Relaxed crystal structures

Sr2Be3Al2O8 (Pmn21), relaxed in r2SCAN:
{"group": "Pmn2_1", "cell": {"a": 5.576, "b": 6.408, "c": 9.223}, "sites": [["Sr", "2a", 0, 0.8521, 0], ["Sr", "2a", 0, 0.8574, 0.3654], ["Be", "4b", 0.2589, 0.6511, 0.6823], ["Al", "2a", 0, 0.0457, 0.6676], ["Be", "2a", 0, 0.4215, 0.4484], ["Al", "2a", 0, 0.4128, 0.9077], ["O", "2a", 0, 0.1846, 0.5038], ["O", "4b", 0.2643, 0.9081, 0.6623], ["O", "4b", 0.2582, 0.453, 0.0128], ["O", "2a", 0, 0.6005, 0.7705], ["O", "2a", 0, 0.1609, 0.8399], ["O", "2a", 0, 0.4474, 0.2671]]}

SrBe4O5 (P321), relaxed in r2SCAN:
{"group": "P321", "cell": {"a": 4.603, "c": 31.651}, "sites": [["Sr", "2d", "1/3", "2/3", 0.0703], ["Sr", "2d", "1/3", "2/3", 0.3505], ["Sr", "2d", "1/3", "2/3", 0.7888], ["Be", "1a", 0, 0, 0], ["Be", "2c", 0, 0, 0.1407], ["Be", "2c", 0, 0, 0.2814], ["Be", "2c", 0, 0, 0.4244], ["Be", "2d", "1/3", "2/3", 0.1607], ["Be", "2d", "1/3", "2/3", 0.2612], ["Be", "2d", "1/3", "2/3", 0.4365], ["Be", "2d", "1/3", "2/3", 0.5958], ["Be", "2d", "1/3", "2/3", 0.698], ["Be", "2d", "1/3", "2/3", 0.8793], ["Be", "2d", "1/3", "2/3", 0.98], ["Be", "3f", 0.3324, 0, 0.5], ["O", "1b", 0, 0, 0.5], ["O", "2d", "1/3", "2/3", 0.211], ["O", "2d", "1/3", "2/3", 0.4921], ["O", "2d", "1/3", "2/3", 0.6476], ["O", "2d", "1/3", "2/3", 0.9296], ["O", "3e", 0.3341, 0, 0], ["O", "6g", 0, 0.3341, 0.1407], ["O", "6g", 0.0001, 0.3343, 0.7186], ["O", "6g", 0.0044, 0.3365, 0.4221]]}

SrBe4O5 (C2), relaxed in r2SCAN:
{"group": "C2", "cell": {"a": 7.967, "b": 4.595, "c": 31.557, "beta": 89.96}, "sites": [["Sr", "4c", 0.3332, 0.0126, 0.0706], ["Sr", "4c", 0.3326, 0, 0.3513], ["Sr", "4c", 0.3341, 0.0111, 0.7881], ["Be", "2a", 0, 0.0126, 0], ["Be", "4c", -0.0002, 0.012, 0.1412], ["Be", "4c", -0.0021, 0.0078, 0.2824], ["Be", "4c", -0.0094, -0.0276, 0.4278], ["Be", "4c", 0.3332, 0.0124, 0.1613], ["Be", "4c", 0.3316, 0.0099, 0.2621], ["Be", "4c", 0.3363, -0.0165, 0.439], ["Be", "4c", 0.3378, -0.0228, 0.5946], ["Be", "4c", 0.3365, 0.0102, 0.6969], ["Be", "4c", 0.3336, 0.0124, 0.8789], ["Be", "4c", 0.3334, 0.0127, 0.9799], ["Be", "2b", 0, 0.2996, 0.5], ["Be", "4c", 0.1623, 0.7895, 0.4862], ["O", "2b", 0, -0.0319, 0.5], ["O", "4c", 0.3337, 0.0139, 0.2117], ["O", "4c", 0.3358, -0.0263, 0.4922], ["O", "4c", 0.3406, 0.023, 0.6462], ["O", "4c", 0.3337, 0.013, 0.9294], ["O", "2a", 0, 0.3469, 0], ["O", "4c", 0.1671, 0.8456, 0], ["O", "4c", -0.0002, 0.3464, 0.1412], ["O", "4c", 0.1669, 0.845, 0.1413], ["O", "4c", 0.8327, 0.845, 0.1411], ["O", "4c", -0.0019, 0.3423, 0.2824], ["O", "4c", 0.1649, 0.8406, 0.2815], ["O", "4c", 0.8305, 0.8412, 0.2832], ["O", "4c", -0.0074, 0.3036, 0.4208], ["O", "4c", 0.1614, 0.798, 0.4319], ["O", "4c", 0.8303, 0.7969, 0.4186]]}

SrBe4O5 (Pmn21), relaxed in r2SCAN:
{"group": "Pmn2_1", "cell": {"a": 8.85, "b": 5.327, "c": 4.586}, "sites": [["Sr", "2a", 0, 0.8893, 0], ["Be", "4b", 0.176, 0.1233, 0.5033], ["Be", "4b", 0.2485, 0.3746, 0.0038], ["O", "2a", 0, 0.0956, 0.4853], ["O", "4b", 0.258, 0.8749, 0.3395], ["O", "4b", 0.2575, 0.3728, 0.34]]}
